FrNa2AsO4 (I-42m)

This crystal was derived from FrNa2AsS4 (I-42m; itself a constructed crystal) by replacing S by O.

We optimised the atoms and lattice with plane-wave r2SCAN in our DFT code, keeping the symmetry. We then ran the hybrid HSE06 (our DFT code) on the result. For comparison we relaxed it with PBEsol (our DFT code) and the machine-learned potential PET-MAD-S 1.6.

Computing times, on virtual CPUs of a shared AMD EPYC server
Method | k-points | One run
r2SCAN (our DFT code) | 5×5×5 | 27 s on 1 CPU
PBEsol (our DFT code) | 5×5×5 | 28 s on 1 CPU
r2SCAN+D3(BJ) (our DFT code) | 5×5×5 | 15 s on 1 CPU
TASK (VASP) | 5×5×5 | not given
M06-SX (VASP) | 3×3×3 | not given
HSE06 (our DFT code) | 3×3×3 | 36 s on 1 CPU
PET-MAD-S 1.6 | n/a | under 1 s on 1 CPU
One run is the wall time to compute the 8-atom cell from scratch, at fixed geometry with those k-points, plus any analysis of its bands, orbitals and charges, which differs between methods.

The crystal is tetragonal (I-42m). Its primitive cell in POSCAR format:
FrNa2AsO4
1.0
-2.9608 -3.9556 -2.9608
2.9608 -3.9556 2.9608
-2.9608 3.9556 2.9608
Na O As Fr
2 4 1 1
Direct
0.75 0.25 0.5
0.25 0.75 0.5
0.5385 0.5385 0.3292
0.4615 0.7907 0
0.2093 0.2093 0.6708
0.7907 0.4615 0
0.5 0.5 0
0 0 0

As has 4 O at 1.70 Å.

Band gap (eV): r2SCAN gives 3.72, HSE06 gives 4.75, PBEsol gives 3.02
Formation energy (eV/atom): r2SCAN gives −1.807, PBEsol gives −1.687
Volume per atom (Å³): r2SCAN gives 17.34, PBEsol gives 17.18, PET-MAD-S 1.6 gives 17.70
Mean static permittivity: r2SCAN gives 6.8, PBEsol gives 7.4
Bulk modulus (GPa): PBEsol gives 43, PET-MAD-S 1.6 gives 43
Harmonic-mean electron mass (m_e): r2SCAN gives 0.383, PBEsol gives 0.367
Mean electronic permittivity: r2SCAN gives 2.71, PBEsol gives 2.91
Shear modulus (GPa): PBEsol gives 19, PET-MAD-S 1.6 gives 16

In r2SCAN the gap is direct; the valence edge is mainly O p. TASK in the program VASP disagrees on the harmonic-mean electron mass, giving 0.491 m_e.

At 0 K, r2SCAN finds no imaginary vibration at the zone centre.